Relaxed structures from a DFT study of these cases:
- Au (Fm-3m)
- pseudomorphic Au on monolayer WSe2

They can include metastable forms and reference structures, such as a clean host or a free molecule. Learned potentials proposed many of the starting structures, and made any amorphous part.

Whole layers (AuSe2W), relaxed in r2SCAN+rVV10:
4
Lattice="3.2994 0 0 1.6497 2.8574 0 0 0 25.3" pbc="T T F"
Se 1.65 0.953 1.722
W 0 0 3.387
Se 1.65 0.953 5.059
Au 3.299 1.904 7.895

Whole layers (AuSe2W), relaxed in r2SCAN+rVV10:
4
Lattice="3.2994 0 0 1.6497 2.8574 0 0 0 25.3" pbc="T T F"
Se 1.65 0.57 1.72
W 1.65 2.475 3.386
Se 1.65 0.572 5.058
Au 3.299 1.146 7.9

Whole layers (AuSe2W), relaxed in r2SCAN+rVV10:
4
Lattice="3.2994 0 0 1.6497 2.8574 0 0 0 25.3" pbc="T T F"
Se 1.65 0.966 1.939
W 3.299 0.013 3.606
Se 1.65 0.965 5.274
Au 1.65 0.913 8.085

Whole layers (AuSe2W), relaxed in r2SCAN+rVV10:
4
Lattice="3.2994 0 0 1.6497 2.8574 0 0 0 25.3" pbc="T T F"
Se 1.856 0.587 1.789
W 1.856 2.492 3.455
Se 1.856 0.587 5.123
Au 1.856 0.621 7.937

Whole layers (AuSe2W), relaxed in PBEsol:
4
Lattice="3.2707 0 0 1.6354 2.8325 0 0 0 25.0799" pbc="T T F"
Se 1.635 0.939 1.914
W 1.635 2.827 3.589
Se 1.635 0.939 5.266
Au 1.635 0.96 7.992

Whole layers (AuSe2W), relaxed in rev-vdW-DF2:
4
Lattice="3.3045 0 0 1.6523 2.8618 0 0 0 25.3392" pbc="T T F"
Se 1.652 0.958 1.916
W 3.305 0.004 3.599
Se 1.652 0.958 5.284
Au 1.652 0.942 8.147

Whole layers (Au2Se2W), relaxed in r2SCAN+rVV10:
5
Lattice="3.2994 0 0 1.6497 2.8574 0 0 0 25.3" pbc="T T F"
Se 1.813 1.039 2.114
W 0.164 0.087 3.782
Se 1.814 1.039 5.448
Au 1.816 1.041 7.983
Au 3.466 1.993 9.941

Whole layers (Au2Se2W), relaxed in r2SCAN+rVV10:
5
Lattice="3.2994 0 0 1.6497 2.8574 0 0 0 25.3" pbc="T T F"
Se 1.65 0.715 1.796
W 1.65 2.62 3.461
Se 1.65 0.72 5.139
Au 3.299 0.927 7.834
Au 1.65 1.878 9.814

Whole layers (Au2Se2W), relaxed in r2SCAN+rVV10:
5
Lattice="3.2994 0 0 1.6497 2.8574 0 0 0 25.3" pbc="T T F"
Se 1.65 0.619 1.812
W 1.65 2.524 3.476
Se 1.65 0.625 5.156
Au 3.299 1.073 7.813
Au 1.65 0.115 9.786

Whole layers (Au2Se2W), relaxed in r2SCAN+rVV10:
5
Lattice="3.2994 0 0 1.6497 2.8574 0 0 0 25.3" pbc="T T F"
Se 3.299 2.704 1.908
W 1.65 1.752 3.576
Se 3.299 2.704 5.241
Au 3.299 2.707 7.778
Au 1.65 1.755 9.739

Whole layers (Au2Se2W), relaxed in PBEsol:
5
Lattice="3.2707 0 0 1.6354 2.8325 0 0 0 25.0799" pbc="T T F"
Se 1.635 0.934 2.027
W 1.635 2.823 3.703
Se 1.635 0.934 5.377
Au 1.635 0.939 7.894
Au 3.271 1.884 9.859

Whole layers (Au2Se2W), relaxed in rev-vdW-DF2:
5
Lattice="3.3045 0 0 1.6523 2.8618 0 0 0 25.3392" pbc="T T F"
Se 1.652 0.945 2.035
W 1.652 2.853 3.719
Se 1.652 0.945 5.402
Au 1.652 0.947 7.991
Au 3.304 1.902 9.993

Whole layers (Au3Se2W), relaxed in r2SCAN+rVV10:
6
Lattice="3.2994 0 0 1.6497 2.8574 0 0 0 25.3" pbc="T T F"
Se 1.65 0.945 2.045
W 1.65 2.85 3.711
Se 1.65 0.945 5.378
Au 1.65 0.945 7.968
Au 3.299 1.897 9.973
Au 1.65 0.945 11.976

Whole layers (Au3Se2W), relaxed in r2SCAN+rVV10:
6
Lattice="3.2994 0 0 1.6497 2.8574 0 0 0 25.3" pbc="T T F"
Se 2.145 0.702 1.882
W 2.145 2.607 3.548
Se 2.145 0.702 5.214
Au 2.145 0.709 7.801
Au 2.145 2.613 9.808
Au 2.145 0.708 11.81

Whole layers (Au3Se2W), relaxed in r2SCAN+rVV10:
6
Lattice="3.2994 0 0 1.6497 2.8574 0 0 0 25.3" pbc="T T F"
Se 1.65 0.603 1.843
W 1.65 2.508 3.508
Se 1.65 0.609 5.186
Au 3.299 1.086 7.799
Au 1.65 0.133 9.792
Au 3.299 1.085 11.782

Whole layers (Au3Se2W), relaxed in r2SCAN+rVV10:
6
Lattice="3.2994 0 0 1.6497 2.8574 0 0 0 25.3" pbc="T T F"
Se 2.335 0.764 1.896
W 2.335 2.669 3.562
Se 2.335 0.764 5.229
Au 2.338 0.767 7.82
Au 2.339 2.672 9.81
Au 3.989 1.72 11.792

Whole layers (Au3Se2W), relaxed in r2SCAN+rVV10:
6
Lattice="3.2994 0 0 1.6497 2.8574 0 0 0 25.3" pbc="T T F"
Se 1.65 0.755 1.883
W 1.65 2.66 3.547
Se 1.65 0.761 5.225
Au 3.299 1.25 7.844
Au 1.65 0.298 9.82
Au 1.65 2.204 11.79

Whole layers (Au3Se2W), relaxed in r2SCAN+rVV10:
6
Lattice="3.2994 0 0 1.6497 2.8574 0 0 0 25.3" pbc="T T F"
Se 1.65 0.648 1.841
W 1.65 2.553 3.505
Se 1.65 0.654 5.183
Au 3.299 0.999 7.807
Au 1.65 1.941 9.806
Au 3.299 0.991 11.795

Whole layers (Au3Se2W), relaxed in r2SCAN+rVV10:
6
Lattice="3.2994 0 0 1.6497 2.8574 0 0 0 25.3" pbc="T T F"
Se 0.966 0.9 1.9
W 4.265 2.805 3.566
Se 0.966 0.9 5.233
Au 0.959 0.901 7.826
Au 2.608 1.854 9.815
Au 4.258 2.806 11.797

Whole layers (Au3Se2W), relaxed in r2SCAN+rVV10:
6
Lattice="3.2994 0 0 1.6497 2.8574 0 0 0 25.3" pbc="T T F"
Se 1.65 0.518 1.885
W 1.65 2.422 3.55
Se 1.65 0.524 5.228
Au 3.299 0.812 7.848
Au 1.65 1.757 9.828
Au 3.299 2.705 11.797

Whole layers (Au3Se2W), relaxed in PBEsol:
6
Lattice="3.2707 0 0 1.6354 2.8325 0 0 0 25.0799" pbc="T T F"
Se 2.126 0.698 1.838
W 2.126 2.586 3.513
Se 2.126 0.698 5.187
Au 2.126 0.7 7.751
Au 2.126 2.589 9.752
Au 3.761 1.645 11.739

Whole layers (Au3Se2W), relaxed in rev-vdW-DF2:
6
Lattice="3.3045 0 0 1.6523 2.8618 0 0 0 25.3392" pbc="T T F"
Se 2.148 0.703 1.845
W 2.148 2.611 3.527
Se 2.148 0.703 5.21
Au 2.148 0.709 7.84
Au 2.148 2.618 9.864
Au 3.8 1.665 11.879
